Relaxed point defects in Al13Pd7 (P3m1)

Each is one defect in a periodic cell, named by the atoms that it adds and removes. Nearby atoms may have rearranged, and its site needn't be the most stable one. Unless it was free, the lattice is the bulk crystal's, which may come from another functional.

One interstitial He atom (Al39HePd21), relaxed in r2SCAN with the lattice free:
61
Lattice="-6.364 -3.6742 0 6.364 -3.6742 0 0 0 20.5605" pbc="T T T"
Al 6.342 -3.665 0.004
Al 0.756 -4.572 0.799
Al 3.556 -4.376 0.799
Al 1.986 -2.048 0.799
Al -1.898 -5.49 1.826
Al -3.847 -2.965 1.826
Al -0.685 -2.54 1.826
Al 0.144 -4.864 3.363
Al 4.115 -4.759 3.363
Al 2.038 -1.373 3.363
Pd -2.104 -6.078 4.265
Pd -4.252 -2.493 4.265
Pd -0.073 -2.425 4.265
Al 6.342 -3.665 5.133
Al -2.143 -3.665 5.153
Al 2.099 -3.665 5.205
Pd -0.011 -4.89 5.917
Pd 4.215 -4.88 5.917
Pd 2.094 -1.225 5.917
Al 2.1 -6.116 6.934
Al -0.023 -2.44 6.934
Al 4.222 -2.439 6.934
Al -0.009 -4.891 8.445
Al 4.215 -4.878 8.445
Al 2.092 -1.226 8.445
Pd 2.101 -6.118 9.447
Pd -0.025 -2.44 9.447
Pd 4.223 -2.438 9.447
Al -2.143 -3.665 10.167
Al 2.099 -3.665 10.251
Al 6.342 -3.665 10.251
Pd -0.022 -4.891 11.064
Pd 4.222 -4.889 11.064
Pd 2.098 -1.215 11.064
Al 2.066 -6.095 12.076
Al 4.22 -2.48 12.076
Al 0.012 -2.421 12.076
He -2.143 -3.665 12.825
Al 0.008 -4.908 13.596
Al 4.222 -4.855 13.596
Al 2.068 -1.233 13.596
Pd 2.102 -6.104 14.615
Pd -0.014 -2.448 14.615
Pd 4.21 -2.444 14.615
Al 2.099 -3.665 15.402
Al 6.342 -3.665 15.387
Al -2.143 -3.665 15.478
Pd -4.266 -4.875 16.248
Pd -0.034 -4.899 16.248
Pd 4.234 -4.896 16.248
Al 2.099 -6.072 17.21
Al 0.016 -2.461 17.21
Al 4.184 -2.462 17.21
Al -0.183 -5.027 18.736
Al -4.303 -4.682 18.736
Al -1.944 -1.286 18.736
Al 2.099 -3.665 18.848
Pd 2.108 -6.054 19.829
Pd 0.027 -2.479 19.829
Pd 4.163 -2.463 19.829
Al -2.143 -3.665 20.366
